Relaxed crystal structures

Ga10Si2O19 (Cmc21), relaxed in r2SCAN:
{"group": "Cmc2_1", "cell": {"a": 6.118, "b": 30.691, "c": 7.795}, "sites": [["Ga", "4a", 0, 0.0251, 0], ["Ga", "4a", 0, 0.1015, 0.3382], ["Ga", "4a", 0, 0.2832, 1.0123], ["Ga", "4a", 0, 0.3597, 0.3917], ["Ga", "4a", 0, 0.3958, 0.8409], ["Ga", "4a", 0, 0.4666, 0.5241], ["Ga", "8b", 0.2421, 0.4412, 0.1708], ["Ga", "8b", 0.2444, 0.1916, 0.1933], ["Si", "4a", 0, 0.1216, 0.956], ["Si", "4a", 0, 0.259, 0.3736], ["O", "4a", 0, 0.0253, 0.6146], ["O", "4a", 0, 0.0826, 0.1065], ["O", "4a", 0, 0.1004, 0.7677], ["O", "4a", 0, 0.1592, 0.289], ["O", "4a", 0, 0.2307, 0.1403], ["O", "4a", 0, 0.2842, 0.5687], ["O", "4a", 0, 0.3047, 0.2489], ["O", "4a", 0, 0.3333, 0.8348], ["O", "4a", 0, 0.4016, 0.2323], ["O", "4a", 0, 0.4109, 0.6154], ["O", "4a", 0, 0.4785, 0.1095], ["O", "8b", 0.2193, 0.1525, 0.9863], ["O", "8b", 0.238, 0.2321, 0.3922], ["O", "8b", 0.2449, 0.4683, 0.3911], ["O", "8b", 0.2492, 0.0864, 0.4452]]}

GaAlO3 (Pna21), relaxed in r2SCAN:
{"group": "Pna2_1", "cell": {"a": 5.014, "b": 4.888, "c": 7.184}, "sites": [["Ga", "4a", 0.0337, 0.5051, 0.113], ["Al", "4a", 0.9752, 0.9995, 0.8872], ["O", "4a", 0.1257, 0.3442, 0.8393], ["O", "4a", 0.9177, 0.1309, 0.1474], ["O", "4a", 0.262, 0.7995, -0.0197]]}

GaAl3O6 (P21), relaxed in r2SCAN:
{"group": "P2_1", "cell": {"a": 4.847, "b": 7.098, "c": 4.982, "beta": 90.32}, "sites": [["Ga", "2a", 0.5035, 0.113, 0.0328], ["Al", "2a", 0.9968, 0.1051, 0.5334], ["Al", "2a", 0.998, 0.8878, 0.9726], ["Al", "2a", 0.5008, 0.8874, 0.4722], ["O", "2a", 0.3488, 0.8439, 0.1165], ["O", "2a", 0.1473, 0.8389, 0.6109], ["O", "2a", 0.1302, 0.1498, 0.9025], ["O", "2a", 0.3568, 0.1488, 0.415], ["O", "2a", 0.8036, 0.9893, 0.2593], ["O", "2a", 0.7046, 0.9879, 0.7527]]}

Sc2GaAlO6 (P21/c), relaxed in r2SCAN:
{"group": "P2_1/n", "cell": {"a": 4.971, "b": 5.282, "c": 7.341, "beta": 89.9}, "sites": [["Sc", "4e", 0.9764, 0.0702, 0.2489], ["Ga", "2c", 0, 0.5, 0], ["Al", "2b", 0.5, 0, 0], ["O", "4e", 0.1304, 0.4478, 0.2558], ["O", "4e", 0.6835, 0.3023, 0.0683], ["O", "4e", 0.6945, 0.3121, 0.4355]]}

GaAl3O6 (Pc), relaxed in r2SCAN:
{"group": "Pc", "cell": {"a": 7.113, "b": 4.841, "c": 4.978, "beta": 90.69}, "sites": [["Ga", "2a", 0.113, 0.2546, 0.034], ["Al", "2a", 0.8826, 0.749, 0.9716], ["Al", "2a", 0.6058, 0.2474, 0.9688], ["Al", "2a", 0.3919, 0.7514, 0.0278], ["O", "2a", 0.834, 0.1006, 0.1112], ["O", "2a", 0.1509, 0.8807, 0.9171], ["O", "2a", 0.9849, 0.5487, 0.257], ["O", "2a", 0.348, 0.3988, 0.8846], ["O", "2a", 0.6478, 0.6074, 0.1], ["O", "2a", 0.4917, 0.9497, 0.7452]]}

GaAl3O6 (Cm), relaxed in r2SCAN:
{"group": "Cm", "cell": {"a": 11.907, "b": 2.932, "c": 5.676, "beta": 104.15}, "sites": [["Ga", "2a", 0.0916, 0, 0.7969], ["Al", "2a", 0.9093, 0, 0.204], ["Al", "2a", 0.3406, 0, 0.6824], ["Al", "2a", 0.6588, 0, 0.3179], ["O", "2a", 0.1638, 0, 0.1175], ["O", "2a", 0.838, 0, 0.8911], ["O", "2a", 0.4953, 0, 0.2548], ["O", "2a", 0.499, 0, 0.7384], ["O", "2a", 0.8268, 0, 0.4325], ["O", "2a", 0.1754, 0, 0.5605]]}

CoGaAl2O6 (R3), relaxed in r2SCAN:
{"group": "R3", "cell": {"a": 4.82, "c": 13.103}, "sites": [["Al", "3a", 0, 0, 0.351], ["Ga", "3a", 0, 0, 0.1469], ["Co", "3a", 0, 0, 0.6597], ["Al", "3a", 0, 0, 0.8594], ["O", "9b", 0.3118, 0.0073, 0.2566], ["O", "9b", 0.7076, 0.0172, 0.7547]]}

CoGaAl2O6 (Pc), relaxed in r2SCAN:
{"group": "Pc", "cell": {"a": 7.081, "b": 4.817, "c": 5.17, "beta": 95.65}, "sites": [["Ga", "2a", 0.643, 0.7508, 0.714], ["Co", "2a", 0.1497, 0.2484, 0.1871], ["Al", "2a", 0.8528, 0.7509, 0.3004], ["Al", "2a", 0.3435, 0.2497, 0.7922], ["O", "2a", 0.5908, 0.8879, 0.3356], ["O", "2a", 0.9018, 0.9134, 0.6416], ["O", "2a", 0.7574, 0.4451, 0.5065], ["O", "2a", 0.0951, 0.3976, 0.8418], ["O", "2a", 0.3936, 0.4106, 0.1459], ["O", "2a", 0.2514, 0.948, -0.0037]]}

CoGaAl2O6 (Cm), relaxed in r2SCAN:
{"group": "Cm", "cell": {"a": 11.861, "b": 2.934, "c": 5.669, "beta": 103.95}, "sites": [["Ga", "2a", 0.0916, 0, 0.7969], ["Al", "2a", 0.909, 0, 0.1939], ["Co", "2a", 0.3378, 0, 0.6645], ["Al", "2a", 0.6582, 0, 0.3158], ["O", "2a", 0.166, 0, 0.1165], ["O", "2a", 0.8342, 0, 0.8813], ["O", "2a", 0.494, 0, 0.2474], ["O", "2a", 0.5001, 0, 0.7389], ["O", "2a", 0.8263, 0, 0.4269], ["O", "2a", 0.1724, 0, 0.5536]]}

CoGaAl2O6 (P2/c), relaxed in r2SCAN:
{"group": "P2/c", "cell": {"a": 14.258, "b": 4.807, "c": 5.15, "beta": 95.66}, "sites": [["Co", "4g", 0.9525, 0.2485, 0.9437], ["Al", "4g", 0.1954, 0.7544, 0.4508], ["Al", "4g", 0.2948, 0.7466, 0.0415], ["Ga", "4g", 0.4422, 0.2491, 0.9561], ["O", "2e", 0, 0.0515, 0.25], ["O", "4g", 0.075, 0.3997, 0.9032], ["O", "4g", 0.1712, 0.9046, 0.0983], ["O", "4g", 0.2451, 0.4451, 0.2456], ["O", "4g", 0.3184, 0.9102, 0.396], ["O", "4g", 0.4169, 0.3961, 0.5928], ["O", "2f", 0.5, 0.0557, 0.25]]}
